Relaxed structures from a DFT study of these cases:
- HfCl4 adsorbed on a full inhibitor layer of butanethiol (bound by BuSH + OH* → C4H9S* + H2O; 5.2 per nm²) on amorphous InGaZnO4 with 6.9 OH per nm²
- the reaction [C4H9S]* + HfCl4 → Cl* + [C4H9S]HfCl3 at a full inhibitor layer of butanethiol (bound by BuSH + OH* → C4H9S* + H2O; 5.2 per nm²) on amorphous InGaZnO4 with 6.9 OH per nm²
- the reaction HfCl4 → HfCl3* + Cl* at a full inhibitor layer of butanethiol (bound by BuSH + OH* → C4H9S* + H2O; 5.2 per nm²) on amorphous InGaZnO4 with 6.9 OH per nm²
- the reaction O-H* + HfCl4 → O-HfCl3* + HCl at a full inhibitor layer of butanethiol (bound by BuSH + OH* → C4H9S* + H2O; 5.2 per nm²) on amorphous InGaZnO4 with 6.9 OH per nm²
- HfCl4 adsorbed on a full inhibitor layer of butanethiol (bound by BuSH + OH* → C4H9S* + H2O; 5.2 per nm²), less one molecule per cell, on amorphous InGaZnO4 with 6.9 OH per nm²
- the reaction HfCl4 → HfCl3* + Cl* at a full inhibitor layer of butanethiol (bound by BuSH + OH* → C4H9S* + H2O; 5.2 per nm²), less one molecule per cell, on amorphous InGaZnO4 with 6.9 OH per nm²
- the reaction O-H* + HfCl4 → O-HfCl3* + HCl at a full inhibitor layer of butanethiol (bound by BuSH + OH* → C4H9S* + H2O; 5.2 per nm²), less one molecule per cell, on amorphous InGaZnO4 with 6.9 OH per nm²
- the reaction [C4H9S]* + HfCl4 → Cl* + [C4H9S]HfCl3 at a full inhibitor layer of butanethiol (bound by BuSH + OH* → C4H9S* + H2O; 5.2 per nm²), less one molecule per cell, on amorphous InGaZnO4 with 6.9 OH per nm²

They can include metastable forms and reference structures, such as a clean host or a free molecule. Learned potentials proposed many of the starting structures, and made any amorphous part.

A slab (C20Ga12H54In12O50S5Zn12), relaxed in r2SCAN+rVV10 with the first 49 atoms held:
165
Lattice="10.829 0 0 0.3179 10.7511 0 0 0 32.5" pbc="T T F"
H 6.159 1.301 6.038
H 9.985 6.903 6
O 6.706 1.677 6.732
H 1.831 8.44 6.737
O 10.09 6.826 6.95
O 8.868 9.608 7.05
H 6.772 5.285 7.134
O 2.513 8.651 7.381
H 3.297 10.146 7.561
Zn 3.717 7.121 7.902
Zn 6.086 3.032 8.03
O 6.423 4.947 7.963
O 2.601 5.678 8.016
In 7.698 0.346 8.124
Zn 0.766 6.134 8.088
Ga 9.493 8.29 8.071
O 3.888 10.652 8.162
O 5.386 7.717 8.442
O 4.489 2.702 9.114
O 0.259 7.92 9.051
O 1.716 3.176 9.243
Zn 1.709 9.127 9.236
Ga 4.83 9.322 9.173
O 7.258 2.042 9.269
In 2.622 1.39 9.402
H 9.552 5.044 9.396
O 10.501 5.272 9.447
O 6.345 10.305 9.376
O 8.415 7.617 9.45
In 3.377 4.463 9.578
In 6.727 6.307 9.645
O 9.246 10.389 9.787
O 0.994 0.127 9.881
O 3.435 8.629 10.243
In 5.629 1.426 10.6
O 8.09 4.944 10.619
O 4.987 5.459 10.582
Ga 10.218 0.599 10.681
O 9.913 2.411 10.734
Zn 8.079 2.971 10.749
In 10.23 7.105 10.838
In 7.68 9.351 10.783
In 0.573 3.853 10.89
O 3.678 0.929 11.12
O 2.184 5.177 11.183
Zn 4.381 7.154 11.381
O 6.287 7.765 11.385
O 6.467 2.804 11.964
Zn 2.419 8.977 11.968
O 0.607 8.481 11.78
O 6.614 0.12 11.959
O 10.37 5.429 12.195
Zn 5.662 4.577 12.32
O 8.807 8.278 12.315
O 1.552 2.376 12.378
O 10.012 0.291 12.519
Ga 8.648 4.907 12.574
Ga 2.97 1.23 12.776
O 3.336 7.432 12.951
Ga 10.278 9.27 12.998
O 7.089 5.74 13.149
Ga 7.139 7.604 13.148
In 2.37 5.501 13.223
O 2.76 10.29 13.349
O 8.772 3.115 13.353
In 10.661 2.152 13.529
In 6.593 1.379 13.563
O 4.183 4.575 13.657
O 4.401 1.657 13.866
O 5.941 8.785 14.014
Zn 4.047 8.762 14.225
H 0.922 7.367 14.503
O 11.054 8.861 14.591
O 1.216 6.429 14.682
O 0.666 3.771 14.755
O 7.603 0.171 14.933
Ga 4.582 3.237 14.859
O 8.99 5.168 14.949
O 6.444 3.032 14.961
O 8.149 7.937 14.959
Zn 1.625 10.175 15.03
O 0.182 0.958 15.234
Ga 8.2 3.501 15.18
Ga 7.021 9.385 15.403
Ga 10.811 5.344 15.593
Zn 9.125 0.719 16.064
Ga 8.234 6.46 16.072
Zn 10.084 8.52 16.182
S 3.338 9.413 16.3
O 9.183 2.602 16.396
H 2.383 7.193 16.497
In 0.65 2.592 16.605
S 3.405 2.687 16.689
O 9.937 6.737 16.752
S 6.489 5.592 17.095
O 0.634 4.67 17.241
C 2.914 7.851 17.182
O 9.65 9.996 17.287
H 6.59 0.895 17.371
H 3.885 7.403 17.416
S 6.542 9.247 17.569
H 3.979 4.819 17.691
H 8.8 9.755 17.7
H 5.006 0.51 18.044
H 10.933 5.037 17.956
C 6.068 0.258 18.09
C 3.547 3.892 18.07
H 1.208 8.677 18.221
H 2.522 4.095 18.376
C 2.12 8.109 18.45
S 0.883 1.458 18.749
H 1.79 7.132 18.831
H 9.342 1.945 18.88
H 8.913 5.592 18.865
C 6.806 6.005 18.855
H 6.853 7.091 18.938
H 5.415 3.326 18.975
H 3.216 9.82 19.138
C 4.346 3.311 19.221
H 4.064 2.262 19.357
H 5.902 5.676 19.37
H 7.679 0.116 19.508
C 6.63 0.437 19.492
H 7.925 4.271 19.482
C 8.032 5.362 19.477
C 2.909 8.842 19.525
C 10.183 2.078 19.562
H 6.637 1.51 19.723
H 10.294 3.15 19.749
H 3.832 8.286 19.73
H 6.091 9.387 20.3
H 4.202 5.133 20.387
C 4.078 4.052 20.527
H 4.826 0.077 20.6
H 1.201 9.604 20.596
C 6.171 10.446 20.572
H 9.824 0.275 20.664
H 3.026 3.904 20.797
H 8.432 6.975 20.834
C 2.108 9.031 20.803
C 9.932 1.346 20.871
C 8.249 5.896 20.892
H 10.334 5.314 21.049
H 1.812 8.069 21.23
H 8.964 1.681 21.269
H 6.034 3.703 21.401
H 1.146 1.248 21.519
H 7.328 5.773 21.472
C 9.402 5.214 21.613
H 2.678 9.574 21.56
C 4.978 3.563 21.653
H 9.207 4.146 21.739
H 4.823 2.496 21.833
C 0.179 1.558 21.926
H 7.822 10.14 21.942
C 6.818 10.57 21.945
H 0.266 2.629 22.139
H 6.595 0.867 22.244
H 4.785 4.092 22.589
H 9.567 5.644 22.602
H 6.235 10.054 22.711
H 10.977 10.469 23.015
C 10.715 0.793 23.209
H 9.759 1.1 23.641
H 0.66 0.956 23.96

A slab (C20Ga12H54In12O50S5Zn12), relaxed in r2SCAN+rVV10 with the first 49 atoms held:
165
Lattice="10.829 0 0 0.3179 10.7511 0 0 0 32.5" pbc="T T F"
H 6.159 1.301 6.038
H 9.985 6.903 6
O 6.706 1.677 6.732
H 1.831 8.44 6.737
O 10.09 6.826 6.95
O 8.868 9.608 7.05
H 6.772 5.285 7.134
O 2.513 8.651 7.381
H 3.297 10.146 7.561
Zn 3.717 7.121 7.902
Zn 6.086 3.032 8.03
O 6.423 4.947 7.963
O 2.601 5.678 8.016
In 7.698 0.346 8.124
Zn 0.766 6.134 8.088
Ga 9.493 8.29 8.071
O 3.888 10.652 8.162
O 5.386 7.717 8.442
O 4.489 2.702 9.114
O 0.259 7.92 9.051
O 1.716 3.176 9.243
Zn 1.709 9.127 9.236
Ga 4.83 9.322 9.173
O 7.258 2.042 9.269
In 2.622 1.39 9.402
H 9.552 5.044 9.396
O 10.501 5.272 9.447
O 6.345 10.305 9.376
O 8.415 7.617 9.45
In 3.377 4.463 9.578
In 6.727 6.307 9.645
O 9.246 10.389 9.787
O 0.994 0.127 9.881
O 3.435 8.629 10.243
In 5.629 1.426 10.6
O 8.09 4.944 10.619
O 4.987 5.459 10.582
Ga 10.218 0.599 10.681
O 9.913 2.411 10.734
Zn 8.079 2.971 10.749
In 10.23 7.105 10.838
In 7.68 9.351 10.783
In 0.573 3.853 10.89
O 3.678 0.929 11.12
O 2.184 5.177 11.183
Zn 4.381 7.154 11.381
O 6.287 7.765 11.385
O 6.467 2.804 11.964
Zn 2.419 8.977 11.968
O 0.605 8.478 11.786
O 6.623 0.123 11.956
O 10.372 5.423 12.195
Zn 5.674 4.579 12.314
O 8.803 8.277 12.323
O 1.55 2.376 12.382
O 10.011 0.29 12.519
Ga 8.656 4.902 12.604
Ga 2.97 1.228 12.776
O 3.341 7.436 12.952
Ga 10.276 9.271 13.003
Ga 7.13 7.607 13.148
In 2.389 5.499 13.217
O 7.088 5.742 13.159
O 2.749 10.291 13.349
O 8.757 3.102 13.382
In 10.654 2.157 13.533
In 6.636 1.387 13.556
O 4.196 4.566 13.645
O 4.41 1.629 13.863
O 5.931 8.79 14.013
Zn 4.038 8.777 14.223
H 0.95 7.358 14.511
O 11.052 8.856 14.596
O 1.259 6.426 14.692
Ga 4.578 3.21 14.834
O 0.69 3.76 14.767
O 7.617 0.156 14.924
O 9.034 5.173 14.899
O 6.444 3.024 14.959
O 8.113 7.931 14.971
Zn 1.611 10.187 15.031
O 0.159 0.96 15.234
Ga 8.184 3.533 15.229
Ga 7.002 9.392 15.41
Ga 10.843 5.341 15.581
Ga 8.29 6.46 16.041
Zn 9.107 0.732 16.078
Zn 10.115 8.554 16.214
S 3.329 9.44 16.296
O 9.183 2.614 16.426
H 2.381 7.225 16.536
In 0.65 2.582 16.615
S 3.438 2.826 16.717
O 9.993 6.751 16.711
H 6.319 0.974 17.063
C 2.907 7.899 17.211
O 0.579 4.642 17.253
H 4.169 5.06 17.273
S 6.83 5.387 17.293
O 9.614 10.006 17.313
H 3.877 7.46 17.463
S 6.504 9.348 17.576
H 8.735 9.774 17.679
C 3.585 4.306 17.798
C 5.918 0.396 17.898
H 4.838 0.557 17.924
H 2.576 4.688 17.935
H 10.916 5.038 17.978
H 1.209 8.764 18.232
H 8.85 4.925 18.531
C 2.105 8.173 18.47
S 1.031 1.293 18.641
H 8.321 7.426 18.737
C 7.876 5.334 18.81
H 1.747 7.204 18.846
H 5.247 3.605 18.96
H 9.619 2.147 19.052
C 4.225 3.959 19.128
H 7.644 0.578 19.173
C 6.574 0.812 19.204
H 3.244 9.849 19.173
H 6.506 1.905 19.279
H 7.393 4.601 19.462
C 7.998 6.69 19.479
C 10.349 1.587 19.643
H 3.674 3.133 19.593
H 4.777 5.991 19.557
C 2.895 8.885 19.558
H 9.914 0.604 19.843
H 7.008 7.02 19.815
H 3.79 8.297 19.793
H 1.216 3.707 20.079
C 4.24 5.172 20.053
H 10.394 4.294 20.194
H 3.212 5.525 20.199
H 9.983 6.461 20.264
C 5.946 0.189 20.443
H 6.311 9.848 20.363
H 4.882 0.449 20.473
H 9.316 8.86 20.545
C 8.986 6.723 20.638
H 1.181 9.71 20.581
C 0.339 3.735 20.733
C 2.064 9.109 20.812
C 10.668 2.313 20.943
H 1.719 8.158 21.231
H 5.914 4.553 21.29
C 9.038 8.102 21.284
C 4.875 4.875 21.404
H 8.725 5.964 21.385
H 0.587 1.738 21.501
H 9.76 2.333 21.561
H 2.631 9.63 21.585
H 7.695 0.365 21.713
C 6.638 0.645 21.72
H 8.065 8.381 21.696
H 6.585 1.732 21.824
H 4.339 4.074 21.919
H 1.004 5.478 21.853
C 0.676 4.451 22.032
H 4.869 5.753 22.052
H 9.771 8.141 22.092
H 6.182 0.203 22.608
H 1.481 3.935 22.562
H 10.642 4.491 22.702

A slab (C20Ga12H54In12O50S5Zn12), relaxed in r2SCAN+rVV10 with the first 49 atoms held:
165
Lattice="10.829 0 0 0.3179 10.7511 0 0 0 32.5" pbc="T T F"
H 6.159 1.301 6.038
H 9.985 6.903 6
O 6.706 1.677 6.732
H 1.831 8.44 6.737
O 10.09 6.826 6.95
O 8.868 9.608 7.05
H 6.772 5.285 7.134
O 2.513 8.651 7.381
H 3.297 10.146 7.561
Zn 3.717 7.121 7.902
Zn 6.086 3.032 8.03
O 6.423 4.947 7.963
O 2.601 5.678 8.016
In 7.698 0.346 8.124
Zn 0.766 6.134 8.088
Ga 9.493 8.29 8.071
O 3.888 10.652 8.162
O 5.386 7.717 8.442
O 4.489 2.702 9.114
O 0.259 7.92 9.051
O 1.716 3.176 9.243
Zn 1.709 9.127 9.236
Ga 4.83 9.322 9.173
O 7.258 2.042 9.269
In 2.622 1.39 9.402
H 9.552 5.044 9.396
O 10.501 5.272 9.447
O 6.345 10.305 9.376
O 8.415 7.617 9.45
In 3.377 4.463 9.578
In 6.727 6.307 9.645
O 9.246 10.389 9.787
O 0.994 0.127 9.881
O 3.435 8.629 10.243
In 5.629 1.426 10.6
O 8.09 4.944 10.619
O 4.987 5.459 10.582
Ga 10.218 0.599 10.681
O 9.913 2.411 10.734
Zn 8.079 2.971 10.749
In 10.23 7.105 10.838
In 7.68 9.351 10.783
In 0.573 3.853 10.89
O 3.678 0.929 11.12
O 2.184 5.177 11.183
Zn 4.381 7.154 11.381
O 6.287 7.765 11.385
O 6.467 2.804 11.964
Zn 2.419 8.977 11.968
O 0.606 8.483 11.781
O 6.608 0.115 11.961
O 10.376 5.43 12.192
Zn 5.667 4.577 12.321
O 8.806 8.279 12.315
O 1.546 2.371 12.374
O 10.007 0.292 12.52
Ga 8.654 4.913 12.584
Ga 2.965 1.228 12.774
O 3.335 7.431 12.949
Ga 10.276 9.272 12.999
Ga 7.131 7.613 13.147
In 2.372 5.496 13.221
O 7.086 5.746 13.155
O 8.764 3.116 13.356
O 2.754 10.29 13.351
In 10.654 2.16 13.528
In 6.594 1.373 13.563
O 4.187 4.574 13.657
O 4.394 1.647 13.867
O 5.928 8.782 14.03
Zn 4.033 8.761 14.228
H 0.94 7.38 14.502
O 11.054 8.868 14.593
O 0.7 3.78 14.74
O 1.246 6.447 14.688
O 6.437 3.025 14.948
Ga 4.574 3.228 14.852
O 9.034 5.18 14.885
O 8.139 7.948 14.945
O 7.582 0.17 14.955
Zn 1.619 10.189 15.03
O 0.175 0.971 15.237
Ga 8.178 3.538 15.183
Ga 7.005 9.381 15.426
Ga 10.836 5.353 15.566
Ga 8.267 6.464 16.013
Zn 9.109 0.743 16.068
Zn 10.1 8.538 16.197
S 3.333 9.428 16.304
O 9.18 2.63 16.382
In 0.652 2.605 16.598
H 2.342 7.23 16.57
S 3.419 2.687 16.7
O 9.95 6.743 16.728
S 6.654 5.475 17.125
O 0.622 4.681 17.226
C 2.9 7.893 17.229
H 6.56 0.881 17.313
O 9.652 10.015 17.285
H 3.866 7.431 17.456
S 6.562 9.235 17.607
H 4.196 4.732 17.734
H 8.809 9.768 17.709
H 10.909 5.057 17.927
H 4.982 0.495 17.994
C 6.048 0.265 18.057
C 3.537 3.927 18.055
H 2.535 4.335 18.171
H 1.224 8.763 18.282
C 2.138 8.196 18.507
H 8.43 5.827 18.747
S 0.821 1.505 18.763
C 7.438 5.37 18.793
H 9.313 2.116 18.947
H 1.813 7.233 18.926
H 7.567 4.307 19.01
H 3.26 9.918 19.115
C 4.011 3.279 19.349
H 3.692 2.233 19.374
H 5.107 3.281 19.389
H 7.644 0.219 19.505
C 6.593 0.527 19.453
C 2.958 8.956 19.54
H 6.583 1.612 19.62
C 10.179 2.226 19.601
H 6.466 7.112 19.565
H 3.883 8.399 19.74
H 10.344 3.298 19.762
H 5.566 5.628 19.805
C 6.572 6.056 19.833
H 6.084 9.52 20.372
H 4.762 0.194 20.518
H 2.337 3.852 20.538
H 3.614 5.056 20.522
C 3.425 3.977 20.572
H 1.279 9.754 20.632
C 6.119 10.598 20.562
H 9.797 0.462 20.757
C 2.192 9.188 20.833
C 9.942 1.534 20.935
C 7.139 5.931 21.242
H 8.144 6.367 21.269
H 1.91 8.242 21.303
H 8.999 1.908 21.356
H 1.177 1.404 21.508
H 7.256 4.872 21.498
H 2.784 9.758 21.554
C 6.381 0.108 21.944
C 0.232 1.735 21.949
H 3.779 2.335 21.936
C 3.974 3.409 21.872
H 5.056 3.553 21.937
H 6.138 7.681 22.034
H 7.719 10.476 22.021
H 0.349 2.807 22.15
H 6.416 1.18 22.158
H 5.25 6.178 22.276
C 6.249 6.619 22.268
H 3.522 3.884 22.745
H 6.103 10.385 22.726
H 11.057 10.661 23.067
C 10.805 0.985 23.248
H 6.658 6.54 23.276
H 9.866 1.3 23.709
H 0.776 1.151 23.972

A slab (C20Ga12H54In12O50S5Zn12), relaxed in r2SCAN+rVV10 with the first 49 atoms held:
165
Lattice="10.829 0 0 0.3179 10.7511 0 0 0 32.5" pbc="T T F"
H 6.159 1.301 6.038
H 9.985 6.903 6
O 6.706 1.677 6.732
H 1.831 8.44 6.737
O 10.09 6.826 6.95
O 8.868 9.608 7.05
H 6.772 5.285 7.134
O 2.513 8.651 7.381
H 3.297 10.146 7.561
Zn 3.717 7.121 7.902
Zn 6.086 3.032 8.03
O 6.423 4.947 7.963
O 2.601 5.678 8.016
In 7.698 0.346 8.124
Zn 0.766 6.134 8.088
Ga 9.493 8.29 8.071
O 3.888 10.652 8.162
O 5.386 7.717 8.442
O 4.489 2.702 9.114
O 0.259 7.92 9.051
O 1.716 3.176 9.243
Zn 1.709 9.127 9.236
Ga 4.83 9.322 9.173
O 7.258 2.042 9.269
In 2.622 1.39 9.402
H 9.552 5.044 9.396
O 10.501 5.272 9.447
O 6.345 10.305 9.376
O 8.415 7.617 9.45
In 3.377 4.463 9.578
In 6.727 6.307 9.645
O 9.246 10.389 9.787
O 0.994 0.127 9.881
O 3.435 8.629 10.243
In 5.629 1.426 10.6
O 8.09 4.944 10.619
O 4.987 5.459 10.582
Ga 10.218 0.599 10.681
O 9.913 2.411 10.734
Zn 8.079 2.971 10.749
In 10.23 7.105 10.838
In 7.68 9.351 10.783
In 0.573 3.853 10.89
O 3.678 0.929 11.12
O 2.184 5.177 11.183
Zn 4.381 7.154 11.381
O 6.287 7.765 11.385
O 6.467 2.804 11.964
Zn 2.419 8.977 11.968
O 0.573 8.529 11.798
O 6.576 0.084 11.974
O 10.404 5.524 12.205
O 1.539 2.374 12.272
Zn 5.684 4.59 12.264
Ga 8.676 4.988 12.446
O 8.776 8.307 12.384
O 9.987 0.349 12.548
Ga 2.918 1.228 12.825
O 3.298 7.363 12.926
Ga 10.261 9.324 13.015
Ga 7.138 7.582 13.138
O 8.891 3.268 13.165
O 7.153 5.733 13.185
In 2.279 5.426 13.268
O 2.943 10.195 13.31
In 6.488 1.288 13.585
In 10.728 2.182 13.571
O 4.214 4.586 13.553
O 4.383 1.685 13.932
O 5.964 8.616 14.122
Zn 4.049 8.632 14.202
O 0.956 4.064 14.595
H 0.948 7.531 14.566
O 1.236 6.607 14.726
O 10.978 9.148 14.671
O 1.326 1.272 14.831
Ga 4.696 3.315 14.773
Ga 8.314 3.466 14.943
O 7.391 0.081 15.042
O 6.549 2.98 14.991
Zn 1.78 10.148 14.998
O 9.05 5.106 15.203
O 8.229 7.919 15.217
O 9.577 2.277 15.587
Ga 10.913 5.434 15.645
Ga 6.94 9.228 15.573
Zn 8.891 0.62 16.071
Zn 10.065 8.563 16.248
In 1.296 2.667 16.34
Ga 8.362 6.424 16.31
S 3.397 9.259 16.316
H 2.62 6.981 16.458
S 3.565 3.973 16.598
O 10.118 6.779 16.841
O 0.522 4.449 17.236
C 3.044 7.671 17.18
H 6.395 0.87 17.334
O 9.88 10.156 17.331
H 4.032 7.31 17.482
S 6.483 9.235 17.736
H 10.713 10.53 17.693
H 4.756 0.423 17.824
S 6.906 5.732 17.8
H 10.647 4.535 17.885
C 5.818 0.26 18.036
H 5.358 3.385 18.079
H 1.205 8.34 18.082
C 4.272 3.389 18.18
S 1.332 1.101 18.264
H 3.908 2.377 18.365
C 2.135 7.841 18.383
H 1.832 6.838 18.712
H 9.651 2.621 18.752
H 8.224 7.406 18.973
H 4.277 5.325 19.109
H 2.73 4.507 19.172
H 3.139 9.562 19.161
C 3.81 4.347 19.267
C 7.754 6.466 19.268
C 6.154 0.627 19.474
C 2.772 8.601 19.533
H 6.111 1.718 19.57
C 0.729 2.144 19.639
H 1.198 3.127 19.562
H 8.536 5.779 19.596
H 7.191 0.337 19.683
C 10.048 2.292 19.722
H 9.595 1.313 19.914
H 3.653 8.048 19.882
H 5.94 7.341 19.983
H 7.651 3.65 20.061
H 4.19 0.309 20.272
H 0.928 9.392 20.347
C 6.751 6.718 20.376
H 5.56 9.667 20.407
C 5.219 0.007 20.504
H 1.107 1.679 20.554
H 10.07 4.27 20.564
C 4.123 3.836 20.667
H 6.299 5.771 20.692
C 1.806 8.833 20.686
H 3.702 2.831 20.79
C 9.652 3.285 20.811
H 5.208 3.728 20.782
C 8.146 3.388 21.002
H 1.451 7.885 21.1
H 7.732 2.436 21.339
H 7.793 8.378 21.252
H 2.274 9.397 21.496
H 3.972 5.776 21.624
C 7.395 7.408 21.573
H 7.886 4.149 21.741
H 2.483 4.833 21.668
C 3.571 4.765 21.74
H 10.125 2.992 21.756
C 5.57 0.408 21.929
H 8.258 6.823 21.913
H 5.532 1.493 22.051
H 6.58 0.082 22.192
H 5.542 8.17 22.399
H 3.819 4.418 22.745
C 6.412 7.593 22.721
H 5.199 10.719 22.653
H 6.049 6.627 23.079
H 6.866 8.116 23.565

A slab (C20Cl3Ga12H53HfIn12O50S5Zn12), relaxed in r2SCAN+rVV10 with the first 49 atoms held:
168
Lattice="10.829 0 0 0.3179 10.7511 0 0 0 35" pbc="T T F"
H 6.159 1.301 6.038
H 9.985 6.903 6
O 6.706 1.677 6.732
H 1.831 8.44 6.737
O 10.09 6.826 6.95
O 8.868 9.608 7.05
H 6.772 5.285 7.134
O 2.513 8.651 7.381
H 3.297 10.146 7.561
Zn 3.717 7.121 7.902
Zn 6.086 3.032 8.03
O 6.423 4.947 7.963
O 2.601 5.678 8.016
In 7.698 0.346 8.124
Zn 0.766 6.134 8.088
Ga 9.493 8.29 8.071
O 3.888 10.652 8.162
O 5.386 7.717 8.442
O 4.489 2.702 9.114
O 0.259 7.92 9.051
O 1.716 3.176 9.243
Zn 1.709 9.127 9.236
Ga 4.83 9.322 9.173
O 7.258 2.042 9.269
In 2.622 1.39 9.402
H 9.552 5.044 9.396
O 10.501 5.272 9.447
O 6.345 10.305 9.376
O 8.415 7.617 9.45
In 3.377 4.463 9.578
In 6.727 6.307 9.645
O 9.246 10.389 9.787
O 0.994 0.127 9.881
O 3.435 8.629 10.243
In 5.629 1.426 10.6
O 8.09 4.944 10.619
O 4.987 5.459 10.582
Ga 10.218 0.599 10.681
O 9.913 2.411 10.734
Zn 8.079 2.971 10.749
In 10.23 7.105 10.838
In 7.68 9.351 10.783
In 0.573 3.853 10.89
O 3.678 0.929 11.12
O 2.184 5.177 11.183
Zn 4.381 7.154 11.381
O 6.287 7.765 11.385
O 6.467 2.804 11.964
Zn 2.419 8.977 11.968
O 0.613 8.453 11.805
O 6.603 0.115 11.958
O 10.37 5.44 12.205
Zn 5.649 4.569 12.341
O 8.81 8.272 12.307
O 1.53 2.372 12.352
O 10.001 0.266 12.513
Ga 8.636 4.917 12.514
Ga 2.951 1.234 12.771
O 3.339 7.437 12.96
Ga 10.285 9.249 13.019
Ga 7.147 7.613 13.137
In 2.367 5.533 13.23
O 7.107 5.743 13.168
O 2.711 10.304 13.332
O 8.807 3.181 13.355
In 10.653 2.113 13.518
In 6.536 1.355 13.574
O 4.168 4.582 13.66
O 4.38 1.687 13.849
O 5.959 8.777 14.012
Zn 4.054 8.781 14.222
H 0.838 7.353 14.56
O 11.012 8.817 14.638
O 1.142 6.404 14.719
O 0.701 3.697 14.75
O 7.606 0.164 14.918
O 6.437 3.023 14.947
Ga 4.569 3.26 14.891
O 8.184 7.943 14.954
O 8.968 5.206 15.09
Zn 1.574 10.186 15.062
O 0.141 0.972 15.233
Ga 8.184 3.502 15.153
Ga 7.01 9.394 15.422
Ga 10.795 5.194 15.508
Zn 9.095 0.737 16.081
Ga 7.984 6.462 16.061
Zn 9.874 8.478 16.147
S 3.39 9.575 16.231
O 9.15 2.621 16.393
H 2.335 7.435 16.642
In 0.596 2.61 16.672
S 3.363 2.587 16.65
S 5.939 5.925 16.661
O 9.48 6.85 17.126
C 2.957 8.107 17.238
O 9.88 10.029 17.206
O 0.291 4.787 17.286
H 3.91 7.611 17.424
H 6.949 0.792 17.483
S 6.612 9.191 17.57
H 4.135 4.48 17.92
H 9.487 9.858 18.071
C 6.39 0.171 18.189
H 5.364 0.542 18.2
C 3.583 3.581 18.18
H 1.344 9.048 18.318
H 2.583 3.878 18.491
C 6.261 5.819 18.485
C 2.283 8.52 18.527
S 0.951 1.354 18.705
H 6.362 4.761 18.713
H 7.227 6.288 18.653
Hf 10.318 5.911 18.767
H 3.272 10.369 19.018
H 5.343 2.747 19.107
H 2.029 7.601 19.063
H 3.908 1.734 19.217
H 9.469 1.889 19.161
H 5.215 7.545 19.156
C 4.259 2.768 19.275
H 4.272 6.073 19.343
C 5.281 6.492 19.419
H 4.138 8.94 19.527
C 3.141 9.374 19.451
H 8.377 10.658 19.538
C 7.01 0.221 19.577
C 10.392 1.945 19.74
Cl 8.728 4.602 19.844
H 7.021 1.27 19.902
Cl 9.859 8.033 19.872
H 10.585 2.987 19.969
Cl 1.335 5.475 20.214
H 6.6 9.083 20.275
C 6.602 10.125 20.612
C 3.935 3.296 20.669
H 4.111 4.372 20.717
H 5.554 10.437 20.658
H 2.864 3.16 20.841
C 2.514 9.479 20.83
H 1.531 9.943 20.762
H 10.216 0.107 20.867
C 5.806 6.363 20.853
H 6.787 6.847 20.914
C 10.261 1.187 21.05
H 5.984 5.308 21.084
H 2.376 8.49 21.272
H 9.292 1.461 21.487
H 3.125 10.076 21.512
H 1.509 1.34 21.592
H 5.809 2.72 21.603
H 4.737 8.038 21.719
H 4.525 1.521 21.764
C 4.733 2.593 21.755
H 3.871 6.509 21.826
C 4.862 6.966 21.881
C 0.532 1.522 22.049
H 8.271 9.84 21.96
C 7.241 10.202 21.99
H 0.491 2.596 22.264
H 6.938 0.478 22.363
H 4.49 2.987 22.744
H 6.695 9.593 22.713
H 5.243 6.824 22.894
H 0.798 10.402 23.14
C 0.406 0.723 23.338
H 10.269 0.903 23.817
H 1.187 0.986 24.052
